Relaxed structures: amorphous Al0.6Pr0.4O1.5 on GaN

The learned potential PET-MAD made the insulator by melting and quenching. DFT then relaxed each cell, the stacks only partly.

A periodic stack with two interfaces, and hydrogen caps where the channel is cut (Al28Ga120H18N120O78Pr18), relaxed in r2SCAN:
382
Lattice="9.5674 5.5237 0 -9.5674 5.5237 0 0 0 47.2147" pbc="T T T"
Ga -1.608 2.751 0.065
Ga -6.343 5.597 0.062
Ga 0.034 5.574 0.079
Ga 6.378 5.572 0.14
Ga 4.786 2.799 0.175
N 0.008 1.848 0.644
N -3.24 1.899 0.632
N -7.956 4.621 0.572
N -4.759 4.639 0.619
N 1.627 4.626 0.62
N 7.981 4.615 0.648
N -3.166 7.374 0.59
N -0.034 7.426 0.598
N 3.183 7.38 0.586
N 3.165 1.905 0.703
N -1.578 4.627 0.651
N 4.78 4.647 0.704
Ga 3.192 7.37 2.548
Ga 0.004 1.84 2.593
Ga 3.178 1.848 2.627
Ga -3.205 1.859 2.588
Ga -4.774 4.601 2.571
Ga -1.596 4.608 2.596
Ga 1.606 4.603 2.585
Ga 4.776 4.616 2.633
Ga -3.172 7.36 2.573
Ga -0.006 7.384 2.565
Ga -1.588 10.12 2.59
Ga 1.594 10.124 2.559
N 0 0 3.237
N -4.784 2.762 3.237
N -1.595 2.762 3.237
N 1.595 2.762 3.237
N 4.784 2.762 3.237
N -6.378 5.524 3.237
N -3.189 5.524 3.237
N 0 5.524 3.237
N 3.189 5.524 3.237
N 6.378 5.524 3.237
N -1.595 8.286 3.237
N 1.595 8.286 3.237
Ga 0 0 5.194
Ga -4.784 2.762 5.194
Ga -1.595 2.762 5.194
Ga 1.595 2.762 5.194
Ga 4.784 2.762 5.194
Ga -6.378 5.524 5.194
Ga -3.189 5.524 5.194
Ga 0 5.524 5.194
Ga 3.189 5.524 5.194
Ga 6.378 5.524 5.194
Ga -1.595 8.286 5.194
Ga 1.595 8.286 5.194
N -3.189 1.841 5.835
N 0 1.841 5.835
N 3.189 1.841 5.835
N -7.973 4.603 5.835
N -4.784 4.603 5.835
N -1.595 4.603 5.835
N 1.595 4.603 5.835
N 4.784 4.603 5.835
N 7.973 4.603 5.835
N -3.189 7.365 5.835
N 0 7.365 5.835
N 3.189 7.365 5.835
Ga -3.189 1.841 7.792
Ga 0 1.841 7.792
Ga 3.189 1.841 7.792
Ga -7.973 4.603 7.792
Ga -4.784 4.603 7.792
Ga -1.595 4.603 7.792
Ga 1.595 4.603 7.792
Ga 4.784 4.603 7.792
Ga 7.973 4.603 7.792
Ga -3.189 7.365 7.792
Ga 0 7.365 7.792
Ga 3.189 7.365 7.792
N 0 0 8.432
N -4.784 2.762 8.432
N -1.595 2.762 8.432
N 1.595 2.762 8.432
N 4.784 2.762 8.432
N -6.378 5.524 8.432
N -3.189 5.524 8.432
N 0 5.524 8.432
N 3.189 5.524 8.432
N 6.378 5.524 8.432
N -1.595 8.286 8.432
N 1.595 8.286 8.432
Ga 0 0 10.389
Ga -4.784 2.762 10.389
Ga -1.595 2.762 10.389
Ga 1.595 2.762 10.389
Ga 4.784 2.762 10.389
Ga -6.378 5.524 10.389
Ga -3.189 5.524 10.389
Ga 0 5.524 10.389
Ga 3.189 5.524 10.389
Ga 6.378 5.524 10.389
Ga -1.595 8.286 10.389
Ga 1.595 8.286 10.389
N -3.189 1.841 11.029
N 0 1.841 11.029
N 3.189 1.841 11.029
N -7.973 4.603 11.029
N -4.784 4.603 11.029
N -1.595 4.603 11.029
N 1.595 4.603 11.029
N 4.784 4.603 11.029
N 7.973 4.603 11.029
N -3.189 7.365 11.029
N 0 7.365 11.029
N 3.189 7.365 11.029
H -3.189 1.841 12.049
H 0 1.841 12.049
H 3.189 1.841 12.049
H -7.973 4.603 12.049
H -1.595 4.603 12.049
H 4.784 4.603 12.049
H -3.189 7.365 12.049
H 0 7.365 12.049
H 3.189 7.365 12.049
H -3.189 1.841 16.009
H 0 1.841 16.009
H 3.189 1.841 16.009
H -7.973 4.603 16.009
H -1.595 4.603 16.009
H 4.784 4.603 16.009
H -3.189 7.365 16.009
H 0 7.365 16.009
H 3.189 7.365 16.009
N -3.189 1.841 17.029
N 0 1.841 17.029
N 3.189 1.841 17.029
N -7.973 4.603 17.029
N -4.784 4.603 17.029
N -1.595 4.603 17.029
N 1.595 4.603 17.029
N 4.784 4.603 17.029
N 7.973 4.603 17.029
N -3.189 7.365 17.029
N 0 7.365 17.029
N 3.189 7.365 17.029
Ga 0 0 17.669
Ga -4.784 2.762 17.669
Ga -1.595 2.762 17.669
Ga 1.595 2.762 17.669
Ga 4.784 2.762 17.669
Ga -6.378 5.524 17.669
Ga -3.189 5.524 17.669
Ga 0 5.524 17.669
Ga 3.189 5.524 17.669
Ga 6.378 5.524 17.669
Ga -1.595 8.286 17.669
Ga 1.595 8.286 17.669
N 0 0 19.626
N -4.784 2.762 19.626
N -1.595 2.762 19.626
N 1.595 2.762 19.626
N 4.784 2.762 19.626
N -6.378 5.524 19.626
N -3.189 5.524 19.626
N 0 5.524 19.626
N 3.189 5.524 19.626
N 6.378 5.524 19.626
N -1.595 8.286 19.626
N 1.595 8.286 19.626
Ga -3.189 1.841 20.266
Ga 0 1.841 20.266
Ga 3.189 1.841 20.266
Ga -7.973 4.603 20.266
Ga -4.784 4.603 20.266
Ga -1.595 4.603 20.266
Ga 1.595 4.603 20.266
Ga 4.784 4.603 20.266
Ga 7.973 4.603 20.266
Ga -3.189 7.365 20.266
Ga 0 7.365 20.266
Ga 3.189 7.365 20.266
N -3.189 1.841 22.223
N 0 1.841 22.223
N 3.189 1.841 22.223
N -7.973 4.603 22.223
N -4.784 4.603 22.223
N -1.595 4.603 22.223
N 1.595 4.603 22.223
N 4.784 4.603 22.223
N 7.973 4.603 22.223
N -3.189 7.365 22.223
N 0 7.365 22.223
N 3.189 7.365 22.223
Ga 0 0 22.863
Ga -4.784 2.762 22.863
Ga -1.595 2.762 22.863
Ga 1.595 2.762 22.863
Ga 4.784 2.762 22.863
Ga -6.378 5.524 22.863
Ga -3.189 5.524 22.863
Ga 0 5.524 22.863
Ga 3.189 5.524 22.863
Ga 6.378 5.524 22.863
Ga -1.595 8.286 22.863
Ga 1.595 8.286 22.863
N 0 0 24.82
N -4.784 2.762 24.82
N -1.595 2.762 24.82
N 1.595 2.762 24.82
N 4.784 2.762 24.82
N -6.378 5.524 24.82
N -3.189 5.524 24.82
N 0 5.524 24.82
N 3.189 5.524 24.82
N 6.378 5.524 24.82
N -1.595 8.286 24.82
N 1.595 8.286 24.82
Ga 1.596 4.605 25.367
Ga 3.19 7.374 25.412
Ga -0.013 1.82 25.513
Ga 3.178 1.845 25.526
Ga -7.964 4.612 25.488
Ga -4.785 4.611 25.494
Ga -1.606 4.588 25.488
Ga 4.807 4.59 25.454
Ga -0.009 7.348 25.472
Ga -3.185 7.362 25.469
Ga 6.38 7.361 25.501
Ga -1.595 10.123 25.511
N 1.649 4.616 27.252
N 3.186 7.354 27.331
N -1.615 4.528 27.443
N 4.838 4.548 27.413
N -4.778 4.615 27.444
N -3.188 7.339 27.411
N -0.026 7.262 27.438
N 1.635 10.096 27.427
N -0.024 1.745 27.506
N 6.36 7.33 27.47
N -1.609 10.081 27.484
N 3.126 1.879 27.567
Ga 3.224 5.501 27.825
Ga 1.577 8.24 27.946
Ga 1.447 2.872 28.022
Ga 0.037 5.359 28.017
Ga 4.754 8.286 28.019
Ga -3.17 5.513 28.092
Ga 6.384 5.5 28.133
Ga -4.751 8.231 28.08
Ga -1.601 8.219 28.115
Ga -1.602 2.698 28.215
Ga -6.374 5.496 28.229
Ga 0.031 10.917 28.209
O 0.4 4 29.379
O 3.394 5.569 29.674
O 1.518 7.896 29.791
O 4.375 8.245 29.826
O -3.079 5.726 29.906
O 0.104 10.325 29.919
O -1.782 2.447 30.041
O -6.184 5.596 30.021
O -1.491 8.005 29.978
O -4.436 8.406 29.992
O 6.129 5.497 30.095
Al 3.059 7.214 30.346
Al 4.628 4.551 30.508
Al 0.1 8.733 30.599
Al -3.052 7.231 30.906
Al -0.225 3.822 31.043
Al 7.057 6.727 31.098
Pr -4.237 4.218 31.43
Pr -6.478 7.154 31.635
O 0.623 5.381 31.742
O 0.756 2.518 31.789
O 3.553 4.05 31.824
O -1.64 4.317 32.008
O 2.986 6.803 32.005
O -4.331 6.511 32.097
O 8.235 6.047 32.196
O 5.901 7.486 32.197
O 0.322 8.2 32.304
Al 2.304 5.201 32.389
O -2.116 7.455 32.447
Al -0.547 6.589 32.509
Al -0.109 1.534 32.974
O -6.214 4.426 33.192
O -8.768 5.744 33.731
Al -1.461 4.129 33.759
Al 6.021 7.551 33.948
Pr 2.473 7.85 33.979
Pr -1.202 9.776 33.956
O -3.172 3.834 34.147
O 2.217 5.246 34.114
O -0.909 5.823 34.121
O -6.291 7.032 34.161
O -0.532 2.728 34.255
Al -7.127 5.477 34.299
Pr -3.737 6.35 34.449
O 7.035 6.258 34.623
O 4.523 7.266 34.848
O 0.421 8.011 35.272
Pr 2.832 3.478 35.477
O -2.28 8.106 35.452
Al -0.892 6.742 35.706
O 5.007 4.448 35.865
O -7.194 4.6 35.873
Al 4.753 6.174 36.207
O -0.457 10.327 36.276
Pr -1.292 1.413 36.414
O -2.247 5.66 36.358
O -4.751 7.439 36.478
Al 0.898 9.262 36.482
Al -3.522 8.733 36.619
O 0.142 5.92 37.008
O 1.699 2.113 37.068
O 3.161 5.868 37.076
O 5.929 6.857 37.3
Al -1.319 5.063 37.735
Pr -6.151 6.128 37.775
Al 1.633 6.48 37.774
O -1.202 3.308 37.945
O 1.438 8.274 37.884
O 6.386 3.872 38.212
O 8.266 6.24 38.911
Pr 0.656 2.235 39.147
Pr 4.149 4.782 39.184
Al 7.554 4.636 39.335
O 1.713 5.645 39.318
O -1.703 5.686 39.3
Pr -3.144 2.151 39.383
O -7.71 5.608 39.548
O 3.098 2.746 39.608
O -4.687 5.643 39.651
O 4.157 7.169 39.9
O -0.857 9.193 40.144
Pr 1.248 8.981 40.184
Al -3.09 5.488 40.302
O 6.294 5.274 40.506
Al 1.376 5.125 40.936
O 0.319 3.687 41.03
O -2.612 3.839 40.994
Pr -6.211 6.541 41.276
Al 3.738 6.95 41.56
Al -1.108 4.837 41.671
O 2.945 5.36 41.744
O -2.505 6.204 41.846
O 0.266 6.03 41.973
Al 6.326 5.46 42.254
O 2.577 8.075 42.3
O 5.264 6.871 42.474
O -8.046 5.905 42.672
O -5.019 5.014 42.838
O 7.836 5.75 43.144
O 3.83 2.211 43.211
O -1.222 4.046 43.283
O 5.751 4.161 43.292
Pr -3.625 3.384 43.431
Pr -3.431 7.218 43.649
Pr 0.006 1.781 43.669
Pr 1.654 6.328 43.9
Pr -6.963 4.308 44.024
Al 7.799 4.804 44.686
Al 3.229 2.075 44.81
Al 4.907 4.593 44.78
Al -1.311 4.56 44.947
O -1.827 8.604 45.189
O 1.644 2.652 45.302
O -5.026 3.088 45.255
O 3.429 5.413 45.273
O -2.809 5.467 45.278
O 9.295 5.539 45.346
O 1.524 8.155 45.289
O 0.071 5.456 45.439
O -1.552 2.892 45.454
O 4.638 2.966 45.53
O 6.309 5.425 45.507
O -6.216 5.985 45.482
Ga -4.83 2.82 47.042
Ga -1.613 8.335 47.054
Ga 1.584 8.284 47.116
Ga -0.003 0.019 47.186
Ga 1.567 2.789 47.187
Ga -3.171 5.527 47.159
Ga 3.219 5.546 47.166

A periodic stack with two interfaces, and hydrogen caps where the channel is cut (Al28Ga120H18N120O78Pr18), relaxed in r2SCAN:
382
Lattice="9.5674 5.5237 0 -9.5674 5.5237 0 0 0 47.0032" pbc="T T T"
Ga -1.567 8.321 0.034
Ga 0.022 0.017 0.061
Ga 1.659 2.723 0.091
Ga 0.03 5.499 0.108
Ga 1.601 8.276 0.092
N 4.776 4.6 0.546
N -3.153 1.845 0.58
N -4.775 4.578 0.64
N -3.164 7.341 0.559
N 0.017 1.841 0.686
N -1.561 4.572 0.662
N 1.635 4.581 0.662
N 7.985 4.623 0.671
N -6.311 7.309 0.658
N 3.214 7.349 0.657
N 0.005 7.37 0.682
N 1.593 10.122 0.654
Ga 4.778 4.6 2.54
Ga -3.193 7.36 2.545
Ga -3.183 1.845 2.558
Ga -0.005 1.845 2.609
Ga -7.971 4.608 2.604
Ga -4.783 4.601 2.58
Ga -1.595 4.594 2.596
Ga 1.606 4.602 2.605
Ga 7.973 4.608 2.606
Ga -6.36 7.354 2.589
Ga -0.003 7.37 2.618
Ga 3.199 7.359 2.594
N 0 0 3.237
N -4.784 2.762 3.237
N -1.595 2.762 3.237
N 1.595 2.762 3.237
N 4.784 2.762 3.237
N -6.378 5.524 3.237
N -3.189 5.524 3.237
N 0 5.524 3.237
N 3.189 5.524 3.237
N 6.378 5.524 3.237
N -1.595 8.286 3.237
N 1.595 8.286 3.237
Ga 0 0 5.194
Ga -4.784 2.762 5.194
Ga -1.595 2.762 5.194
Ga 1.595 2.762 5.194
Ga 4.784 2.762 5.194
Ga -6.378 5.524 5.194
Ga -3.189 5.524 5.194
Ga 0 5.524 5.194
Ga 3.189 5.524 5.194
Ga 6.378 5.524 5.194
Ga -1.595 8.286 5.194
Ga 1.595 8.286 5.194
N -3.189 1.841 5.834
N 0 1.841 5.834
N 3.189 1.841 5.834
N -7.973 4.603 5.834
N -4.784 4.603 5.834
N -1.595 4.603 5.834
N 1.595 4.603 5.834
N 4.784 4.603 5.834
N 7.973 4.603 5.834
N -3.189 7.365 5.834
N 0 7.365 5.834
N 3.189 7.365 5.834
Ga -3.189 1.841 7.791
Ga 0 1.841 7.791
Ga 3.189 1.841 7.791
Ga -7.973 4.603 7.791
Ga -4.784 4.603 7.791
Ga -1.595 4.603 7.791
Ga 1.595 4.603 7.791
Ga 4.784 4.603 7.791
Ga 7.973 4.603 7.791
Ga -3.189 7.365 7.791
Ga 0 7.365 7.791
Ga 3.189 7.365 7.791
N 0 0 8.432
N -4.784 2.762 8.432
N -1.595 2.762 8.432
N 1.595 2.762 8.432
N 4.784 2.762 8.432
N -6.378 5.524 8.432
N -3.189 5.524 8.432
N 0 5.524 8.432
N 3.189 5.524 8.432
N 6.378 5.524 8.432
N -1.595 8.286 8.432
N 1.595 8.286 8.432
Ga 0 0 10.389
Ga -4.784 2.762 10.389
Ga -1.595 2.762 10.389
Ga 1.595 2.762 10.389
Ga 4.784 2.762 10.389
Ga -6.378 5.524 10.389
Ga -3.189 5.524 10.389
Ga 0 5.524 10.389
Ga 3.189 5.524 10.389
Ga 6.378 5.524 10.389
Ga -1.595 8.286 10.389
Ga 1.595 8.286 10.389
N -3.189 1.841 11.029
N 0 1.841 11.029
N 3.189 1.841 11.029
N -7.973 4.603 11.029
N -4.784 4.603 11.029
N -1.595 4.603 11.029
N 1.595 4.603 11.029
N 4.784 4.603 11.029
N 7.973 4.603 11.029
N -3.189 7.365 11.029
N 0 7.365 11.029
N 3.189 7.365 11.029
H -3.189 1.841 12.049
H 0 1.841 12.049
H 3.189 1.841 12.049
H -7.973 4.603 12.049
H -1.595 4.603 12.049
H 4.784 4.603 12.049
H -3.189 7.365 12.049
H 0 7.365 12.049
H 3.189 7.365 12.049
H -3.189 1.841 16.009
H 0 1.841 16.009
H 3.189 1.841 16.009
H -7.973 4.603 16.009
H -1.595 4.603 16.009
H 4.784 4.603 16.009
H -3.189 7.365 16.009
H 0 7.365 16.009
H 3.189 7.365 16.009
N -3.189 1.841 17.029
N 0 1.841 17.029
N 3.189 1.841 17.029
N -7.973 4.603 17.029
N -4.784 4.603 17.029
N -1.595 4.603 17.029
N 1.595 4.603 17.029
N 4.784 4.603 17.029
N 7.973 4.603 17.029
N -3.189 7.365 17.029
N 0 7.365 17.029
N 3.189 7.365 17.029
Ga 0 0 17.669
Ga -4.784 2.762 17.669
Ga -1.595 2.762 17.669
Ga 1.595 2.762 17.669
Ga 4.784 2.762 17.669
Ga -6.378 5.524 17.669
Ga -3.189 5.524 17.669
Ga 0 5.524 17.669
Ga 3.189 5.524 17.669
Ga 6.378 5.524 17.669
Ga -1.595 8.286 17.669
Ga 1.595 8.286 17.669
N 0 0 19.626
N -4.784 2.762 19.626
N -1.595 2.762 19.626
N 1.595 2.762 19.626
N 4.784 2.762 19.626
N -6.378 5.524 19.626
N -3.189 5.524 19.626
N 0 5.524 19.626
N 3.189 5.524 19.626
N 6.378 5.524 19.626
N -1.595 8.286 19.626
N 1.595 8.286 19.626
Ga -3.189 1.841 20.266
Ga 0 1.841 20.266
Ga 3.189 1.841 20.266
Ga -7.973 4.603 20.266
Ga -4.784 4.603 20.266
Ga -1.595 4.603 20.266
Ga 1.595 4.603 20.266
Ga 4.784 4.603 20.266
Ga 7.973 4.603 20.266
Ga -3.189 7.365 20.266
Ga 0 7.365 20.266
Ga 3.189 7.365 20.266
N -3.189 1.841 22.223
N 0 1.841 22.223
N 3.189 1.841 22.223
N -7.973 4.603 22.223
N -4.784 4.603 22.223
N -1.595 4.603 22.223
N 1.595 4.603 22.223
N 4.784 4.603 22.223
N 7.973 4.603 22.223
N -3.189 7.365 22.223
N 0 7.365 22.223
N 3.189 7.365 22.223
Ga 0 0 22.863
Ga -4.784 2.762 22.863
Ga -1.595 2.762 22.863
Ga 1.595 2.762 22.863
Ga 4.784 2.762 22.863
Ga -6.378 5.524 22.863
Ga -3.189 5.524 22.863
Ga 0 5.524 22.863
Ga 3.189 5.524 22.863
Ga 6.378 5.524 22.863
Ga -1.595 8.286 22.863
Ga 1.595 8.286 22.863
N 0 0 24.82
N -4.784 2.762 24.82
N -1.595 2.762 24.82
N 1.595 2.762 24.82
N 4.784 2.762 24.82
N -6.378 5.524 24.82
N -3.189 5.524 24.82
N 0 5.524 24.82
N 3.189 5.524 24.82
N 6.378 5.524 24.82
N -1.595 8.286 24.82
N 1.595 8.286 24.82
Ga -0.018 1.833 25.443
Ga 1.591 4.618 25.446
Ga 4.785 4.609 25.437
Ga -6.379 7.359 25.411
Ga -3.182 7.358 25.449
Ga -3.198 1.847 25.507
Ga -4.781 4.608 25.484
Ga -1.591 4.601 25.467
Ga 7.973 4.606 25.481
Ga 0 7.376 25.486
Ga 3.185 7.386 25.503
Ga 1.581 10.121 25.492
N 3.157 1.837 27.327
N -0.062 1.833 27.372
N -1.585 4.601 27.409
N 1.58 4.649 27.393
N 4.776 4.61 27.367
N 7.943 4.618 27.444
N -3.191 7.348 27.391
N -0.032 7.41 27.444
N -4.785 4.652 27.452
N 3.171 7.431 27.473
N 6.339 7.386 27.514
N 1.539 10.128 27.455
Ga 1.549 2.778 27.865
Ga -4.819 8.262 27.907
Ga -6.423 5.537 28.013
Ga 3.197 5.556 28.004
Ga -1.596 2.774 28.083
Ga -3.153 5.53 28.07
Ga 6.334 5.52 28.072
Ga 9.511 5.541 28.118
Ga -0.001 5.571 28.064
Ga -1.644 8.297 28.071
Ga -4.809 2.841 28.186
Ga 1.545 8.306 28.187
O 1.539 2.589 29.667
O -4.771 8.26 29.741
O 3.309 5.547 29.822
O -2.93 5.372 29.946
O -6.622 5.63 29.859
O -0.193 5.644 29.888
O -1.941 8.384 29.936
O -0.045 0.256 29.993
O -1.565 2.915 29.975
O -4.911 3.133 30.029
O 6.345 5.302 29.95
O 1.392 8.179 30.044
Al 1.504 0.977 30.41
Al 6.119 3.626 30.502
Al -1.418 4.581 30.553
Pr 2.989 3.651 31.054
Pr 3.231 7.339 31.236
Pr -4.76 5.229 31.284
Pr 7.487 6.672 31.445
Pr -0.394 7.704 31.475
O 2.054 1.586 31.955
O 5.234 3.585 32.09
O -0.829 4.712 32.246
O 2.071 5.383 32.453
O -1.795 9.515 32.619
O -3.226 4.007 32.682
O 5.284 6.826 32.738
O -2.62 6.864 32.728
O -0.373 0.842 33.121
O -5.912 3.554 33.168
Al 0.632 4.797 33.282
Al -3.126 8.478 33.262
O 0.794 9.158 33.27
Al 1.236 1.501 33.491
Al -4.274 2.888 33.568
Al -2.136 5.341 33.571
Al -0.588 10.209 33.737
O 1.163 3.244 34.083
Pr 4.075 5.048 34.175
Al 2.251 9.636 34.165
O -7.263 5.896 34.304
O -0.354 5.82 34.354
O 5.759 3.412 34.751
O -3.02 5.243 35.053
O 2.25 6.087 35.232
O -3.945 2.584 35.26
O -0.997 10.309 35.395
Al 0.611 6.029 35.845
O 3.341 3.219 35.913
Al 1.597 3.301 35.904
O 2.241 9.31 35.908
Al -3.343 4.016 36.182
O 4.83 5.443 36.228
O 1.06 1.77 36.505
Al 5.203 3.503 36.47
Pr -6.317 6.121 36.537
O 0.536 4.465 36.687
Pr 6.976 6.364 36.757
Pr 3.484 7.405 36.897
O -4.337 7.298 37.048
O 0.378 7.145 37.141
O -2.001 3.447 37.165
O -4.771 4.273 37.275
Pr 0.064 9.472 37.275
O 6.577 4.1 37.538
Al 0.452 1.412 38.123
Al -0.629 4.157 38.095
O 8.707 5.841 38.111
O 5.452 7.438 38.356
O -7.745 5.87 38.509
Al -3.767 6.612 38.518
Al -4.063 3.649 38.839
O 2.541 6.741 38.898
Al 0.768 6.792 38.903
O -0.019 2.789 39.029
O -2.993 5.067 39.084
Al 6.292 3.905 39.269
O -0.143 5.365 39.299
O 4.542 4.051 39.516
O -5.203 6.282 39.534
O -2.853 7.745 39.532
O 0.345 8.345 39.643
Al -6.876 6.286 39.981
O 6.8 5.216 40.303
O -4.879 3.389 40.414
Pr 4.432 6.356 40.358
O 2.349 2.347 40.619
Al 3.756 3.349 40.919
O -7.208 5.072 41.208
Pr -3.331 6.145 41.218
Pr 0.152 3.425 41.305
Al -5.815 4.115 41.688
O -1.597 2.055 41.837
O 3.253 4.79 41.821
Al 7.294 5.972 41.787
Pr 0.61 8.986 41.78
O -4.762 8.044 42.121
O -1.744 4.895 42.378
O 5.707 6.43 42.499
O -4.763 5.048 42.705
O 2.927 8.593 42.824
O -1.375 10.231 42.763
O 0.925 1.927 42.969
O 0.588 6.997 42.993
Pr -3.025 3.158 43.535
Pr -6.357 6.932 43.623
Pr 4.632 4.73 43.745
Pr -1.564 6.483 44.095
Al 0.211 1.831 44.546
Al 8.077 4.702 44.536
Al 1.498 6.583 44.454
Al 3.212 8.996 44.53
O 4.636 2.702 45.046
O 2.926 5.666 45.041
O -1.27 2.659 45.082
O -6.46 5.128 45.144
O 6.561 5.383 45.12
O 4.697 8.269 45.12
O -0.137 0.143 45.169
O -2.953 5.116 45.184
O 1.793 8.17 45.238
O -1.424 8.587 45.182
O 1.678 2.36 45.333
O 0.182 5.736 45.296
Ga -1.536 2.763 46.946
Ga 3.163 5.537 46.936
Ga -4.779 8.248 46.872
Ga -3.173 5.446 46.964
Ga -6.369 5.484 46.98
Ga 6.399 5.52 46.968
Ga 4.806 8.269 46.973
